Relaxed point defects in InSe (P63/mmc)

Each is one defect in a periodic cell, named by the atoms that it adds and removes. Nearby atoms may have rearranged, and its site needn't be the most stable one. Unless it was free, the lattice is the bulk crystal's, which may come from another functional.

Sn in place of one Se atom (In28Se27Sn, charge -2), loosely relaxed in r2SCAN+rVV10:
56
Lattice="-8.0333 6.9571 0 -10.0416 -3.4785 0 -2.0083 3.4785 16.9305" pbc="T T T"
Se -14.073 1.165 1.537
Se -6.034 1.155 1.548
Se -8.039 4.648 1.539
Se -8.04 -2.309 1.59
Se -10.056 1.158 1.59
Se -2.014 1.17 1.586
Se -12.073 4.646 1.556
In -6.02 -1.145 2.849
In -16.07 2.309 2.826
In -12.076 2.327 2.826
In -8.024 2.333 2.82
In -4.037 2.335 2.824
In -10.047 5.786 2.82
In -10.045 -1.159 2.86
In -10.046 -1.169 5.642
In -12.066 2.328 5.605
In -8.038 2.348 5.602
In -4.044 2.303 5.606
In -14.038 5.8 5.631
In -10.058 5.777 5.602
In -6.01 5.773 5.607
Se -14.06 1.144 6.888
Se -2.039 1.138 6.869
Se -10.05 1.181 6.859
Se -6.055 1.17 6.893
Se -16.056 4.62 6.872
Se -12.049 4.625 6.906
Se -8.039 4.654 6.888
Sn -18.075 5.795 9.482
Se -4.056 2.28 10.092
Se -12.108 2.388 10.118
Se -8.014 2.384 10.125
Se -10.055 5.706 10.111
Se -5.965 5.744 10.112
Se -13.966 5.83 10.098
In -10.074 1.003 11.207
In -16.174 4.735 11.194
In -9.896 8.169 11.219
In -6.047 1.167 11.36
In -12.055 4.65 11.42
In -3.995 4.584 11.355
In -8.009 4.671 11.366
In -10.04 1.176 14.016
In -16.015 4.637 14.005
In -10.053 8.089 14.026
In -8.021 4.646 14.145
In -4 4.624 14.136
In -14.041 8.12 14.143
In -12.041 4.643 14.187
Se -18.053 5.786 15.316
Se -12.032 2.303 15.422
Se -8.028 2.315 15.401
Se -14.053 5.807 15.436
Se -10.016 5.801 15.441
Se -5.995 5.812 15.398
Se -12.023 9.267 15.421

Sn in place of one Se atom (In28Se27Sn, charge +2), relaxed in r2SCAN+rVV10:
56
Lattice="-8.0333 6.9571 0 -10.0416 -3.4785 0 -2.0083 3.4785 16.9305" pbc="T T T"
Se -8.046 -2.228 1.542
Se -14.048 1.23 1.54
Se -2.057 1.235 1.529
Se -10.08 1.272 1.531
Se -12.096 4.694 1.53
Se -8.06 4.693 1.542
Se -6.068 1.243 1.565
In -10.076 -1.065 2.729
In -16.075 2.386 2.745
In -6.037 -1.083 2.806
In -12.07 2.4 2.845
In -8.072 2.396 2.823
In -4.043 2.401 2.8
In -10.08 5.86 2.75
In -10.074 -1.024 5.49
In -16.03 2.371 5.515
In -10.106 5.826 5.519
In -8.065 2.311 5.625
In -12.072 2.402 5.643
In -4.13 2.475 5.587
In -13.96 5.924 5.602
Se -2.048 1.235 6.762
Se -16.087 4.732 6.772
Se -8.047 4.752 6.837
Se -10.076 1.2 6.919
Se -6.042 1.25 6.938
Se -14.099 1.266 6.929
Se -12.04 4.723 6.942
Sn -8.059 7.104 8.644
Se -11.936 2.227 10.04
Se -8.018 2.275 10.035
Se -3.836 2.331 10.038
Se -14.207 5.716 10.085
Se -10.046 5.835 10.24
Se -6.059 5.893 10.271
In -5.912 1.138 11.248
In -12.19 4.544 11.344
In -13.942 1.119 11.363
In -9.956 1.126 11.427
In -16.417 4.897 11.41
In -9.688 8.341 11.351
In -8.049 4.524 11.451
In -14.001 8.104 14.041
In -12.029 4.623 14.126
In -4.002 4.632 14.146
In -8.012 4.59 14.21
In -16.089 4.656 14.185
In -9.967 8.135 14.15
In -9.999 1.088 14.255
Se -12.021 2.312 15.391
Se -7.95 2.257 15.406
Se -14.025 5.808 15.352
Se -10.029 5.792 15.375
Se -5.994 5.791 15.399
Se -12.019 9.258 15.358
Se -18.059 5.778 15.536

Sn in place of one Se atom (In28Se27Sn, charge +4), relaxed in r2SCAN+rVV10:
56
Lattice="-8.0333 6.9571 0 -10.0416 -3.4785 0 -2.0083 3.4785 16.9305" pbc="T T T"
Se -7.93 -2.363 1.533
Se -2.095 1.107 1.511
Se -10.03 1.296 1.509
Se -14.043 1.173 1.643
Se -6.019 1.194 1.631
Se -8.024 4.641 1.652
Se -12.028 4.653 1.657
In -10.039 -1.136 2.423
In -6.007 -1.13 2.861
In -16.056 2.33 2.883
In -12.026 2.324 2.881
In -8.025 2.315 2.893
In -3.986 2.328 2.874
In -10.016 5.821 2.891
In -10.037 -1.125 5.17
In -7.902 2.295 5.692
In -12.139 2.361 5.675
In -4.005 2.43 5.678
In -9.992 5.691 5.682
In -6.074 5.71 5.678
In -13.927 5.888 5.654
Se -10.028 1.028 6.832
Se -1.843 1.23 6.824
Se -16.169 4.742 6.769
Se -14.083 1.214 7.027
Se -5.92 1.171 7.017
Se -12.032 4.641 7.007
Se -8.03 4.584 7.031
Sn -9.964 -1.162 8.54
Se -12.028 2.234 9.997
Se -8.111 2.278 9.999
Se -4.025 2.313 10.021
Se -14.142 5.749 10.001
Se -10.046 5.85 9.994
Se -6.035 5.826 10.001
In -12.067 4.609 11.247
In -6.099 1.135 11.289
In -4.022 4.615 11.326
In -8.042 4.663 11.287
In -15.816 4.446 11.533
In -10.374 7.954 11.524
In -10.061 1.524 11.559
In -12.067 4.631 14.066
In -8.041 4.615 14.08
In -4.047 4.621 14.117
In -14.084 8.105 14.081
In -10.053 1.168 14.334
In -16.092 4.63 14.311
In -10.064 8.098 14.304
Se -12.116 2.35 15.398
Se -7.987 2.336 15.413
Se -10.048 5.721 15.375
Se -6.056 5.747 15.401
Se -14.027 5.81 15.377
Se -12.11 9.272 15.398
Se -18.1 5.788 15.486

Sn in place of one Se atom (In28Se27Sn, charge -1, atomic moments summing to 0.6 μB), loosely relaxed in r2SCAN+rVV10:
56
Lattice="-8.0333 6.9571 0 -10.0416 -3.4785 0 -2.0083 3.4785 16.9305" pbc="T T T"
Se -14.085 1.166 1.532
Se -6.045 1.158 1.539
Se -12.079 4.649 1.547
Se -8.052 4.647 1.538
Se -8.04 -2.311 1.561
Se -10.066 1.174 1.556
Se -2.036 1.16 1.559
In -10.056 -1.154 2.794
In -6.033 -1.146 2.835
In -16.083 2.317 2.815
In -12.082 2.33 2.809
In -8.037 2.329 2.807
In -4.045 2.333 2.807
In -10.057 5.788 2.815
In -10.063 -1.161 5.568
In -12.093 2.335 5.589
In -8.035 2.339 5.592
In -4.063 2.326 5.591
In -14.05 5.807 5.622
In -10.067 5.761 5.599
In -6.036 5.773 5.601
Se -2.048 1.147 6.822
Se -10.068 1.177 6.822
Se -16.09 4.633 6.847
Se -14.078 1.158 6.888
Se -6.054 1.168 6.892
Se -12.069 4.625 6.905
Se -8.051 4.642 6.891
Sn -10.048 -1.151 9.392
Se -11.969 2.23 10.132
Se -4.028 2.341 10.065
Se -7.946 2.367 10.096
Se -10.068 5.712 10.082
Se -13.996 5.759 10.112
Se -6.013 5.917 10.149
In -9.883 8.153 11.202
In -9.865 0.973 11.322
In -5.967 1.144 11.335
In -14.058 1.166 11.334
In -8.012 4.674 11.345
In -12.022 4.558 11.376
In -16.181 4.863 11.373
In -10.063 8.087 14.011
In -10.017 1.142 14.108
In -12.036 4.621 14.148
In -8.029 4.637 14.126
In -4.01 4.631 14.116
In -16.061 4.662 14.146
In -14.028 8.112 14.119
Se -12.034 2.295 15.4
Se -7.999 2.314 15.396
Se -18.109 5.775 15.393
Se -14.027 5.804 15.422
Se -10.025 5.794 15.402
Se -6.007 5.796 15.394
Se -12.023 9.273 15.386

Sn in place of one Se atom (In28Se27Sn, charge +1, atomic moments summing to 0.6 μB), relaxed in r2SCAN+rVV10:
56
Lattice="-8.0333 6.9571 0 -10.0416 -3.4785 0 -2.0083 3.4785 16.9305" pbc="T T T"
Se -8.041 -2.233 1.547
Se -14.059 1.247 1.546
Se -2.056 1.238 1.541
Se -10.076 1.273 1.529
Se -12.082 4.697 1.541
Se -8.049 4.701 1.544
Se -6.065 1.247 1.551
In -10.067 -1.063 2.735
In -6.031 -1.074 2.806
In -16.078 2.395 2.783
In -12.066 2.399 2.846
In -8.065 2.396 2.822
In -4.05 2.411 2.798
In -10.065 5.86 2.767
In -10.067 -1.033 5.501
In -10.082 5.816 5.538
In -8.068 2.334 5.618
In -16.061 2.381 5.562
In -12.077 2.394 5.641
In -4.134 2.469 5.583
In -13.988 5.911 5.6
Se -2.058 1.237 6.753
Se -16.094 4.744 6.807
Se -10.076 1.2 6.908
Se -6.048 1.244 6.919
Se -14.101 1.262 6.928
Se -12.047 4.718 6.924
Se -8.051 4.72 6.861
Sn -8.135 7.176 8.779
Se -7.93 2.317 10.023
Se -3.871 2.332 10.019
Se -11.875 2.114 10.085
Se -14.132 5.688 10.094
Se -10.098 5.71 10.229
Se -6.082 5.998 10.337
In -5.889 1.114 11.248
In -9.723 8.25 11.273
In -9.786 0.937 11.355
In -13.959 1.109 11.356
In -12.184 4.423 11.361
In -16.437 5.121 11.399
In -8.039 4.523 11.455
In -14.016 8.104 14.044
In -12.052 4.611 14.135
In -4.014 4.647 14.147
In -9.966 8.164 14.097
In -9.998 1.157 14.167
In -8.018 4.589 14.211
In -16.113 4.685 14.15
Se -10.043 5.814 15.347
Se -12.023 9.262 15.344
Se -12.033 2.309 15.409
Se -7.948 2.267 15.427
Se -14.04 5.811 15.362
Se -6.006 5.824 15.387
Se -18.083 5.826 15.498

Sn in place of one Se atom (In28Se27Sn, charge +3, atomic moments summing to 0.5 μB), relaxed in r2SCAN+rVV10:
56
Lattice="-8.0333 6.9571 0 -10.0416 -3.4785 0 -2.0083 3.4785 16.9305" pbc="T T T"
Se -8.044 -2.212 1.521
Se -14.042 1.246 1.524
Se -10.073 1.29 1.518
Se -6.06 1.254 1.549
Se -2.054 1.256 1.502
Se -12.097 4.705 1.508
Se -8.052 4.709 1.525
In -10.073 -1.051 2.708
In -16.067 2.408 2.725
In -10.078 5.878 2.712
In -6.034 -1.072 2.79
In -12.063 2.417 2.829
In -8.059 2.414 2.8
In -4.038 2.415 2.781
In -10.065 -1.022 5.471
In -15.99 2.396 5.487
In -10.126 5.85 5.478
In -8.055 2.275 5.604
In -12.059 2.414 5.626
In -4.133 2.488 5.568
In -13.949 5.933 5.587
Se -2.045 1.248 6.745
Se -16.076 4.743 6.764
Se -8.039 4.784 6.802
Se -10.07 1.202 6.907
Se -14.086 1.274 6.915
Se -6.029 1.255 6.936
Se -12.031 4.733 6.927
Sn -8.059 7.009 8.524
Se -8.027 2.274 10.04
Se -3.879 2.321 10.042
Se -11.933 2.196 10.064
Se -14.19 5.703 10.097
Se -10.054 5.821 10.224
Se -6.06 5.906 10.292
In -5.946 1.128 11.257
In -12.171 4.523 11.344
In -13.963 1.114 11.361
In -9.945 1.097 11.432
In -8.053 4.526 11.451
In -16.315 4.874 11.491
In -9.884 8.247 11.455
In -14.018 8.104 14.046
In -12.031 4.618 14.126
In -3.998 4.624 14.142
In -8.013 4.583 14.207
In -9.999 1.117 14.268
In -16.069 4.651 14.307
In -9.988 8.123 14.29
Se -12.032 2.312 15.395
Se -7.951 2.259 15.42
Se -13.998 5.818 15.384
Se -10.028 5.759 15.406
Se -5.993 5.767 15.416
Se -12.054 9.267 15.391
Se -18.056 5.801 15.553

Sn in place of one Se atom (In64Se63Sn), relaxed in r2SCAN+rVV10:
128
Lattice="16.0666 0 0 8.0333 13.9141 0 0 0 16.9305" pbc="T T T"
Se 14.052 1.154 1.55
Se 2.011 1.154 1.55
Se 6.016 1.164 1.578
Se 10.044 1.164 1.576
Se 4.01 4.636 1.583
Se 8.032 4.64 1.568
Se 12.053 4.635 1.583
Se 16.065 4.645 1.556
Se 6.028 8.115 1.571
Se 10.039 8.114 1.57
Se 14.056 8.111 1.577
Se 18.074 8.11 1.578
Se 8.033 11.598 1.578
Se 12.042 11.597 1.579
Se 16.065 11.594 1.554
Se 20.089 11.598 1.577
In 8.031 2.323 2.843
In 12.059 2.313 2.848
In 16.065 2.318 2.797
In 6.027 5.799 2.845
In 10.039 5.799 2.846
In 8.034 9.275 2.846
In 12.046 9.274 2.845
In 16.066 9.283 2.839
In 20.086 9.274 2.843
In 14.064 12.753 2.838
In 18.068 12.753 2.836
In 22.094 12.763 2.848
In 4.003 2.315 2.851
In 14.064 5.794 2.852
In 18.066 5.794 2.852
In 10.038 12.764 2.851
In 4.007 2.321 5.646
In 8.031 2.32 5.628
In 12.051 2.319 5.642
In 16.064 2.319 5.58
In 6.027 5.802 5.632
In 10.038 5.8 5.633
In 14.056 5.795 5.646
In 18.072 5.796 5.647
In 8.035 9.267 5.633
In 12.048 9.272 5.629
In 16.064 9.285 5.621
In 20.084 9.274 5.628
In 10.038 12.759 5.646
In 14.065 12.752 5.62
In 18.065 12.752 5.619
In 22.094 12.757 5.643
Se 1.972 1.178 6.928
Se 6.022 1.153 6.895
Se 10.037 1.152 6.895
Se 14.084 1.176 6.921
Se 4.016 4.641 6.907
Se 8.03 4.636 6.904
Se 12.045 4.637 6.909
Se 16.063 4.603 6.926
Se 6.022 8.118 6.907
Se 10.044 8.114 6.91
Se 14.063 8.12 6.899
Se 18.066 8.123 6.896
Se 8.033 11.589 6.905
Se 12.056 11.596 6.894
Se 16.065 11.596 6.904
Se 20.074 11.598 6.892
Se 4.17 2.317 9.96
Se 8.041 2.294 10.003
Se 11.912 2.303 9.962
Se 6.042 5.784 10.029
Se 10.04 5.779 10.033
Se 13.976 5.9 9.975
Se 18.153 5.909 9.968
Se 8.047 9.237 10.022
Se 12.06 9.252 10.021
Se 20.091 9.254 10.004
Se 10.12 12.607 9.965
Se 22.049 12.589 9.959
Se 14.069 12.734 10.037
Se 18.081 12.724 10.035
Sn 16.079 2.306 10.125
Se 16.067 9.259 10.054
In 2.199 1.039 11.145
In 13.895 1.024 11.127
In 16.065 4.832 11.154
In 6.075 1.138 11.309
In 10 1.126 11.308
In 4.005 4.62 11.26
In 8.037 4.602 11.288
In 12.061 4.597 11.273
In 6.025 8.102 11.287
In 10.059 8.093 11.296
In 14.041 8.136 11.34
In 18.104 8.151 11.326
In 12.087 11.535 11.318
In 20.069 11.533 11.311
In 8.055 11.573 11.26
In 16.071 11.578 11.312
In 14.019 1.103 13.948
In 2.073 1.117 13.96
In 16.073 4.699 13.97
In 8.05 11.578 14.046
In 10.038 1.138 14.09
In 6.041 1.151 14.091
In 4.014 4.625 14.05
In 8.033 4.603 14.073
In 12.061 4.606 14.065
In 6.027 8.112 14.072
In 10.065 8.094 14.082
In 14.054 8.104 14.123
In 18.088 8.113 14.108
In 12.063 11.572 14.099
In 16.07 11.581 14.1
In 20.098 11.569 14.093
Se 16.074 2.309 15.132
Se 4.013 2.31 15.33
Se 12.075 2.284 15.327
Se 6.024 5.783 15.33
Se 10.048 5.765 15.339
Se 14.064 5.764 15.349
Se 18.08 5.777 15.342
Se 8.05 9.265 15.334
Se 22.12 12.745 15.326
Se 10.042 12.752 15.328
Se 8.044 2.304 15.379
Se 12.048 9.265 15.391
Se 16.073 9.266 15.379
Se 20.1 9.261 15.382
Se 14.064 12.748 15.369
Se 18.089 12.732 15.363
